Relaxed structures from a DFT study of CO2 adsorbed on α-cristobalite SiO2(101) with 4.9 Si-CH3 per nm²

They can include metastable forms and reference structures, such as a clean host or a free molecule. Learned potentials proposed many of the starting structures, and made any amorphous part.

A slab (C9H32O58Si32), relaxed in r2SCAN+rVV10 with the first 40 atoms held:
131
Lattice="12.8567 0 0 -2.0524 12.6918 0 0 0 26" pbc="T T F"
H 7.08 2.814 5
H 3.353 5.987 5
H -0.375 9.16 5
H 8.755 12.333 5
H 1.73 0.184 5.474
H 10.859 3.357 5.474
H 7.132 6.53 5.474
H 3.405 9.703 5.474
O 5.86 1.102 6.332
O 2.133 4.275 6.332
O 11.262 7.448 6.332
O 7.535 10.621 6.332
Si 6.589 2.542 6.355
Si 2.862 5.715 6.355
Si -0.866 8.888 6.355
Si 8.264 12.061 6.355
Si 2.254 0.294 6.843
O 9.267 0.518 6.773
Si 11.383 3.467 6.843
O 5.539 3.691 6.773
Si 7.656 6.64 6.843
O 1.812 6.864 6.773
Si 3.929 9.813 6.843
O 10.941 10.037 6.773
O 0 2.816 6.898
O 9.129 5.989 6.898
O 5.402 9.162 6.898
O 1.675 12.335 6.898
Si 5.232 0.017 7.345
O 2.383 1.84 7.29
Si 1.505 3.19 7.345
O 11.512 5.013 7.29
Si 10.634 6.363 7.345
O 7.785 8.186 7.29
Si 6.907 9.536 7.345
O 4.058 11.358 7.29
O 7.806 2.577 7.414
O 4.078 5.75 7.414
O 0.351 8.923 7.414
O 9.48 12.096 7.414
Si 9.104 1.719 7.843
Si 5.375 4.893 7.841
Si 1.648 8.066 7.841
Si 10.777 11.239 7.84
O 10.408 2.673 7.866
O 6.68 5.846 7.865
O 2.953 9.018 7.865
O -0.774 12.191 7.865
O 5.272 0.634 8.84
O 1.552 3.816 8.838
O 10.67 6.976 8.843
O 6.953 10.151 8.841
O 8.906 1.122 9.329
O 5.164 4.292 9.32
O 1.435 7.47 9.323
O 10.56 10.641 9.319
Si 4.739 0.363 10.338
O 0.253 2.108 10.326
Si 1.01 3.536 10.33
Si 10.138 6.711 10.344
Si 6.418 9.88 10.338
O 9.384 5.284 10.377
O 5.663 8.455 10.366
O 1.94 11.626 10.37
Si 9.543 1.276 10.803
O 3.704 1.525 10.764
O 7.272 3.761 10.829
Si 5.81 4.445 10.79
O -0.024 4.696 10.765
O 3.549 6.94 10.822
Si 2.085 7.618 10.793
O 9.111 7.88 10.77
O -0.18 10.109 10.81
Si -1.642 10.793 10.786
O 5.381 11.047 10.751
O 11.007 0.601 10.871
O 9.685 2.825 11.245
O 5.966 5.997 11.221
O 2.235 9.169 11.232
O -1.479 12.347 11.211
Si 12.515 0.991 11.34
Si 5.039 7.326 11.347
Si 1.305 10.498 11.347
O 5.957 0.405 11.404
O 2.214 3.555 11.414
Si 8.757 4.158 11.362
O 11.357 6.743 11.41
O 7.626 9.918 11.415
O 8.572 0.511 11.847
O 4.833 3.701 11.836
O 1.117 6.863 11.839
O 10.246 10.05 11.839
Si 5.212 12.236 11.843
Si 3.54 2.721 11.853
Si -0.185 5.894 11.852
Si 8.948 9.077 11.86
C 12.527 1.606 13.083
C 8.671 4.728 13.113
C 4.958 7.89 13.101
C 1.202 11.072 13.099
H 7.836 5.421 13.232
H 4.158 8.623 13.216
H 0.343 11.735 13.214
H 0.532 2.243 13.282
H 11.632 2.202 13.277
H 9.578 5.241 13.435
H 5.886 8.352 13.439
H 2.089 11.62 13.42
C 5.005 11.575 13.55
C 3.381 2.084 13.573
C -0.363 5.263 13.572
C 8.783 8.439 13.577
H 4.142 10.913 13.618
H 2.591 1.34 13.672
H 11.697 4.525 13.664
H 7.991 7.696 13.671
H 12.552 0.773 13.789
H 8.504 3.879 13.78
H 4.737 7.045 13.758
H 1.062 10.222 13.77
H 5.884 10.998 13.841
H 4.322 1.62 13.877
H 0.57 4.793 13.892
H 9.719 7.967 13.883
O 8.302 11.996 14.226
H 3.172 2.9 14.268
H -0.576 6.084 14.261
H 8.575 9.257 14.27
H 4.866 12.385 14.27
C 9.86 0.325 14.475
O 9.378 1.345 14.747

A slab (C9H32O58Si32), relaxed in r2SCAN+rVV10 with the first 40 atoms held:
131
Lattice="12.8567 0 0 -2.0524 12.6918 0 0 0 26" pbc="T T F"
H 7.08 2.814 5
H 3.353 5.987 5
H -0.375 9.16 5
H 8.755 12.333 5
H 1.73 0.184 5.474
H 10.859 3.357 5.474
H 7.132 6.53 5.474
H 3.405 9.703 5.474
O 5.86 1.102 6.332
O 2.133 4.275 6.332
O 11.262 7.448 6.332
O 7.535 10.621 6.332
Si 6.589 2.542 6.355
Si 2.862 5.715 6.355
Si -0.866 8.888 6.355
Si 8.264 12.061 6.355
Si 2.254 0.294 6.843
O 9.267 0.518 6.773
Si 11.383 3.467 6.843
O 5.539 3.691 6.773
Si 7.656 6.64 6.843
O 1.812 6.864 6.773
Si 3.929 9.813 6.843
O 10.941 10.037 6.773
O 0 2.816 6.898
O 9.129 5.989 6.898
O 5.402 9.162 6.898
O 1.675 12.335 6.898
Si 5.232 0.017 7.345
O 2.383 1.84 7.29
Si 1.505 3.19 7.345
O 11.512 5.013 7.29
Si 10.634 6.363 7.345
O 7.785 8.186 7.29
Si 6.907 9.536 7.345
O 4.058 11.358 7.29
O 7.806 2.577 7.414
O 4.078 5.75 7.414
O 0.351 8.923 7.414
O 9.48 12.096 7.414
Si 9.105 1.72 7.842
Si 5.375 4.893 7.84
Si 1.648 8.066 7.841
Si 10.778 11.239 7.843
O 10.408 2.674 7.865
O 6.681 5.845 7.865
O 2.954 9.018 7.865
O -0.773 12.191 7.865
O 5.272 0.63 8.844
O 1.544 3.823 8.835
O 10.68 6.977 8.84
O 6.946 10.151 8.842
O 8.908 1.119 9.324
O 5.16 4.291 9.319
O 1.433 7.466 9.321
O 10.567 10.654 9.331
Si 4.739 0.35 10.342
O 0.284 2.086 10.318
Si 1.015 3.527 10.329
Si 10.142 6.704 10.334
Si 6.408 9.878 10.338
O 9.381 5.283 10.364
O 5.656 8.45 10.361
O 1.938 11.612 10.355
O 9.111 7.875 10.747
Si 9.544 1.278 10.799
O 3.701 1.509 10.775
O 7.274 3.758 10.816
Si 5.811 4.438 10.787
O -0.034 4.667 10.788
O 3.546 6.932 10.821
Si 2.081 7.609 10.791
O -0.185 10.115 10.841
Si -1.648 10.793 10.805
O 5.381 11.045 10.766
O 11.013 0.609 10.858
O 9.697 2.831 11.226
O 5.964 5.99 11.222
O 2.227 9.158 11.236
Si 8.76 4.153 11.347
Si 5.036 7.32 11.345
O -1.505 12.337 11.272
O 5.948 0.383 11.419
Si 12.51 1.003 11.35
O 2.228 3.562 11.399
O 11.354 6.733 11.406
O 7.62 9.905 11.41
Si 1.312 10.497 11.354
O 8.563 0.532 11.836
O 4.844 3.684 11.835
O 1.115 6.845 11.833
Si 8.934 9.056 11.845
O 10.233 10.033 11.847
Si 3.542 2.715 11.853
Si -0.191 5.884 11.857
Si 5.222 12.24 11.858
C 12.526 1.673 13.08
H 0.231 2.605 13.135
C 8.67 4.711 13.104
C 4.96 7.886 13.1
C 1.254 11.09 13.097
H 7.801 5.356 13.243
H 4.138 8.595 13.221
H 0.484 11.857 13.199
H 11.512 1.873 13.432
H 9.554 5.267 13.419
H 5.877 8.379 13.425
H 2.2 11.522 13.423
C 8.745 8.375 13.548
C 3.35 2.105 13.578
C -0.385 5.294 13.591
H 8.038 7.546 13.561
C 5.075 11.604 13.578
H 2.492 1.442 13.689
H 11.689 4.542 13.691
H 4.293 10.852 13.684
H 0.141 0.98 13.779
H 8.555 3.849 13.764
H 4.772 7.039 13.762
H 0.996 10.273 13.774
H 4.244 1.556 13.883
H 0.551 4.858 13.947
H 9.704 8.001 13.912
H 6.024 11.151 13.875
O 8.814 11.734 14.051
H -0.63 6.133 14.246
H 8.381 9.129 14.248
H 3.221 2.945 14.264
H 4.864 12.419 14.274
C 9.887 11.421 14.366
O 10.956 11.119 14.704

A slab (C9H32O58Si32), relaxed in r2SCAN+rVV10 with the first 40 atoms held:
131
Lattice="12.8567 0 0 -2.0524 12.6918 0 0 0 26" pbc="T T F"
H 7.08 2.814 5
H 3.353 5.987 5
H -0.375 9.16 5
H 8.755 12.333 5
H 1.73 0.184 5.474
H 10.859 3.357 5.474
H 7.132 6.53 5.474
H 3.405 9.703 5.474
O 5.86 1.102 6.332
O 2.133 4.275 6.332
O 11.262 7.448 6.332
O 7.535 10.621 6.332
Si 6.589 2.542 6.355
Si 2.862 5.715 6.355
Si -0.866 8.888 6.355
Si 8.264 12.061 6.355
Si 2.254 0.294 6.843
O 9.267 0.518 6.773
Si 11.383 3.467 6.843
O 5.539 3.691 6.773
Si 7.656 6.64 6.843
O 1.812 6.864 6.773
Si 3.929 9.813 6.843
O 10.941 10.037 6.773
O 0 2.816 6.898
O 9.129 5.989 6.898
O 5.402 9.162 6.898
O 1.675 12.335 6.898
Si 5.232 0.017 7.345
O 2.383 1.84 7.29
Si 1.505 3.19 7.345
O 11.512 5.013 7.29
Si 10.634 6.363 7.345
O 7.785 8.186 7.29
Si 6.907 9.536 7.345
O 4.058 11.358 7.29
O 7.806 2.577 7.414
O 4.078 5.75 7.414
O 0.351 8.923 7.414
O 9.48 12.096 7.414
Si 9.104 1.72 7.843
Si 5.375 4.893 7.841
Si 1.648 8.066 7.841
Si 10.777 11.239 7.84
O 10.408 2.673 7.865
O 6.68 5.846 7.865
O 2.953 9.018 7.865
O -0.774 12.191 7.865
O 5.271 0.634 8.84
O 1.552 3.815 8.838
O 10.669 6.975 8.843
O 6.953 10.151 8.841
O 8.906 1.122 9.328
O 5.163 4.292 9.32
O 1.436 7.47 9.323
O 10.559 10.641 9.319
Si 4.737 0.363 10.338
O 0.252 2.108 10.326
Si 1.008 3.535 10.33
Si 10.137 6.711 10.344
Si 6.417 9.88 10.338
O 9.383 5.284 10.378
O 5.662 8.455 10.364
O 1.938 11.626 10.37
O 5.379 11.047 10.749
Si 9.541 1.276 10.804
O 3.703 1.526 10.764
O 7.271 3.762 10.83
Si 5.809 4.445 10.79
O -0.025 4.695 10.765
O 3.548 6.94 10.824
Si 2.084 7.619 10.793
O 9.111 7.881 10.769
O -0.182 10.109 10.812
Si -1.644 10.793 10.787
O 11.006 0.601 10.873
O 9.684 2.825 11.245
O 5.966 5.997 11.22
O 2.233 9.17 11.234
O -1.48 12.347 11.212
Si 12.514 0.992 11.341
Si 5.038 7.326 11.347
Si 1.303 10.498 11.348
O 5.955 0.404 11.404
O 2.212 3.555 11.414
Si 8.756 4.158 11.363
O 11.356 6.743 11.41
O 7.623 9.917 11.416
O 8.57 0.51 11.846
O 4.831 3.701 11.836
O 1.116 6.862 11.839
O 10.244 10.051 11.839
Si 5.21 12.236 11.841
Si 3.539 2.721 11.853
Si -0.186 5.894 11.852
Si 8.946 9.077 11.86
C 12.528 1.608 13.084
C 8.671 4.728 13.114
C 4.962 7.891 13.101
C 1.2 11.073 13.099
H 7.833 5.418 13.235
H 4.152 8.613 13.221
H 0.343 11.741 13.212
H 0.536 2.242 13.282
H 11.636 2.207 13.278
H 9.576 5.246 13.433
H 5.886 8.367 13.432
H 2.088 11.616 13.424
C 5.002 11.574 13.548
C 3.382 2.085 13.573
C -0.364 5.264 13.573
C 8.781 8.438 13.578
H 4.142 10.908 13.614
H 2.592 1.341 13.674
H 11.695 4.528 13.667
H 7.991 7.695 13.672
H 12.551 0.776 13.79
H 8.509 3.879 13.782
H 4.758 7.045 13.761
H 1.052 10.224 13.77
H 5.883 11.001 13.842
H 4.323 1.621 13.876
H 0.568 4.792 13.892
H 9.719 7.97 13.883
O 8.296 12.002 14.217
H 3.175 2.901 14.268
H -0.574 6.086 14.261
H 8.573 9.257 14.269
H 4.857 12.383 14.268
C 9.851 0.33 14.462
O 9.364 1.349 14.731

A slab (C9H32O58Si32), relaxed in r2SCAN+rVV10 with the first 40 atoms held:
131
Lattice="12.8567 0 0 -2.0524 12.6918 0 0 0 26" pbc="T T F"
H 7.08 2.814 5
H 3.353 5.987 5
H -0.375 9.16 5
H 8.755 12.333 5
H 1.73 0.184 5.474
H 10.859 3.357 5.474
H 7.132 6.53 5.474
H 3.405 9.703 5.474
O 5.86 1.102 6.332
O 2.133 4.275 6.332
O 11.262 7.448 6.332
O 7.535 10.621 6.332
Si 6.589 2.542 6.355
Si 2.862 5.715 6.355
Si -0.866 8.888 6.355
Si 8.264 12.061 6.355
Si 2.254 0.294 6.843
O 9.267 0.518 6.773
Si 11.383 3.467 6.843
O 5.539 3.691 6.773
Si 7.656 6.64 6.843
O 1.812 6.864 6.773
Si 3.929 9.813 6.843
O 10.941 10.037 6.773
O 0 2.816 6.898
O 9.129 5.989 6.898
O 5.402 9.162 6.898
O 1.675 12.335 6.898
Si 5.232 0.017 7.345
O 2.383 1.84 7.29
Si 1.505 3.19 7.345
O 11.512 5.013 7.29
Si 10.634 6.363 7.345
O 7.785 8.186 7.29
Si 6.907 9.536 7.345
O 4.058 11.358 7.29
O 7.806 2.577 7.414
O 4.078 5.75 7.414
O 0.351 8.923 7.414
O 9.48 12.096 7.414
Si 9.103 1.718 7.844
Si 5.376 4.893 7.837
Si 1.65 8.067 7.84
Si 10.776 11.238 7.843
O 10.408 2.672 7.865
O 6.68 5.846 7.868
O 2.955 9.018 7.865
O -0.775 12.191 7.864
O 5.275 0.631 8.842
O 1.545 3.798 8.845
O 10.665 6.979 8.844
O 6.961 10.172 8.826
O 8.885 1.124 9.325
O 5.155 4.3 9.32
O 1.457 7.467 9.325
O 10.562 10.636 9.321
Si 4.744 0.35 10.341
Si 1.019 3.523 10.346
Si 10.144 6.695 10.347
O 5.692 8.437 10.287
Si 6.425 9.885 10.318
O 0.272 2.095 10.382
O 9.421 5.251 10.363
O 1.921 11.625 10.351
O 5.364 11.022 10.733
O 10.998 0.585 10.819
Si 9.527 1.25 10.802
O 3.714 1.519 10.77
O 7.283 3.768 10.806
Si 5.817 4.429 10.784
O -0.012 4.689 10.774
Si 2.082 7.638 10.801
O 9.092 7.833 10.798
O -0.185 10.102 10.823
Si -1.653 10.773 10.796
O 3.557 6.968 10.869
O 5.955 5.984 11.236
O 2.231 9.182 11.238
O -1.505 12.323 11.238
O 9.673 2.796 11.261
Si 5.073 7.332 11.269
O 5.951 0.367 11.417
Si 12.484 0.967 11.357
O 2.24 3.568 11.411
Si 8.77 4.143 11.353
O 11.368 6.737 11.408
O 7.636 9.914 11.38
Si 1.297 10.511 11.352
O 8.562 0.476 11.837
O 4.855 3.682 11.839
O 1.127 6.861 11.842
O 10.243 10.004 11.837
Si 3.55 2.712 11.857
Si -0.177 5.889 11.857
Si 8.926 9.052 11.868
Si 5.209 12.192 11.856
O 5.17 7.989 12.777
C 12.395 1.538 13.108
C 8.668 4.746 13.092
C 1.216 11.095 13.097
H 11.573 2.248 13.221
H 7.949 5.565 13.159
H 0.399 11.81 13.208
H 0.452 2.031 13.441
H 2.137 11.58 13.422
H 9.623 5.117 13.464
H 3.09 6.4 13.503
C 5.029 11.487 13.54
C 3.379 2.096 13.582
C -0.334 5.262 13.58
H 4.577 5.472 13.585
C 8.684 8.471 13.593
H 4.25 10.724 13.577
H 2.569 1.375 13.69
H 11.732 4.52 13.684
H 7.747 7.925 13.71
H 12.2 0.694 13.773
H 8.332 3.945 13.755
H 1.02 10.256 13.768
H 5.958 10.996 13.84
H 4.305 1.608 13.894
H 0.604 4.791 13.884
H 9.508 7.829 13.909
C 4.82 7.552 14.021
C 4.022 6.283 14.063
H 3.19 2.924 14.27
H -0.538 6.081 14.274
H 8.644 9.326 14.271
H 4.799 12.256 14.28
O 5.155 8.185 14.981
H 3.807 6.028 15.097

A slab (C9H32O58Si32), relaxed in r2SCAN+rVV10 with the first 40 atoms held:
131
Lattice="12.8567 0 0 -2.0524 12.6918 0 0 0 26" pbc="T T F"
H 7.08 2.814 5
H 3.353 5.987 5
H -0.375 9.16 5
H 8.755 12.333 5
H 1.73 0.184 5.474
H 10.859 3.357 5.474
H 7.132 6.53 5.474
H 3.405 9.703 5.474
O 5.86 1.102 6.332
O 2.133 4.275 6.332
O 11.262 7.448 6.332
O 7.535 10.621 6.332
Si 6.589 2.542 6.355
Si 2.862 5.715 6.355
Si -0.866 8.888 6.355
Si 8.264 12.061 6.355
Si 2.254 0.294 6.843
O 9.267 0.518 6.773
Si 11.383 3.467 6.843
O 5.539 3.691 6.773
Si 7.656 6.64 6.843
O 1.812 6.864 6.773
Si 3.929 9.813 6.843
O 10.941 10.037 6.773
O 0 2.816 6.898
O 9.129 5.989 6.898
O 5.402 9.162 6.898
O 1.675 12.335 6.898
Si 5.232 0.017 7.345
O 2.383 1.84 7.29
Si 1.505 3.19 7.345
O 11.512 5.013 7.29
Si 10.634 6.363 7.345
O 7.785 8.186 7.29
Si 6.907 9.536 7.345
O 4.058 11.358 7.29
O 7.806 2.577 7.414
O 4.078 5.75 7.414
O 0.351 8.923 7.414
O 9.48 12.096 7.414
Si 9.103 1.719 7.843
Si 5.376 4.892 7.839
Si 1.649 8.067 7.841
Si 10.777 11.238 7.843
O 10.408 2.672 7.865
O 6.679 5.848 7.867
O 2.956 9.017 7.865
O -0.774 12.19 7.865
O 5.268 0.638 8.841
O 1.545 3.804 8.842
O 10.674 6.982 8.842
O 6.959 10.154 8.835
O 8.891 1.121 9.324
O 5.161 4.294 9.318
O 1.443 7.476 9.326
O 10.565 10.637 9.325
Si 4.739 0.351 10.34
Si 1.026 3.525 10.345
Si 10.155 6.699 10.344
Si 6.436 9.885 10.333
O 1.95 11.607 10.345
O 0.275 2.096 10.371
O 9.421 5.262 10.359
O 5.708 8.44 10.363
O 5.382 11.034 10.735
O 11.007 0.582 10.819
Si 9.541 1.258 10.796
O 3.692 1.49 10.794
O 7.298 3.76 10.791
Si 5.824 4.412 10.783
O -0.01 4.685 10.779
O 3.561 6.964 10.815
Si 2.085 7.627 10.798
O 9.107 7.847 10.786
O -0.171 10.106 10.817
Si -1.638 10.778 10.794
O 9.696 2.805 11.243
O 5.968 5.97 11.224
O 2.242 9.171 11.25
O -1.493 12.327 11.238
Si 8.779 4.144 11.342
Si 5.06 7.295 11.28
Si 1.314 10.503 11.346
O 5.958 0.379 11.408
Si 12.495 0.971 11.351
O 2.249 3.563 11.403
O 11.371 6.734 11.412
O 7.657 9.937 11.387
O 8.572 0.496 11.839
O 4.882 3.634 11.822
O 1.127 6.862 11.838
O 10.264 10.008 11.845
Si 5.219 12.216 11.839
Si 3.553 2.708 11.867
Si -0.17 5.887 11.861
Si 8.946 9.062 11.855
O 5.099 7.918 12.829
C 12.406 1.548 13.102
C 8.677 4.731 13.087
C 1.226 11.104 13.088
H 11.567 2.237 13.217
H 7.917 5.509 13.171
H 0.436 11.852 13.177
H 0.453 2.067 13.422
H 9.621 5.144 13.444
H 2.158 11.56 13.424
H 4.271 10.72 13.522
C 5.033 11.5 13.525
C 3.38 2.124 13.602
C -0.329 5.266 13.586
H 7.768 7.865 13.637
C 8.685 8.453 13.572
H 2.547 1.437 13.741
H 8.391 3.909 13.747
H 11.753 4.508 13.691
H 12.24 0.702 13.773
O 4.098 6.138 13.769
H 0.985 10.278 13.761
H 5.976 11.038 13.828
H 4.295 1.613 13.909
H 0.622 4.826 13.897
C 4.596 7.228 13.885
H 9.519 7.831 13.9
H 3.239 2.984 14.262
H -0.554 6.087 14.27
H 8.598 9.296 14.261
H 4.765 12.254 14.267
H 4.101 8.88 15.12
C 4.733 7.991 15.165
H 5.759 8.339 15.289
H 4.433 7.368 16.002
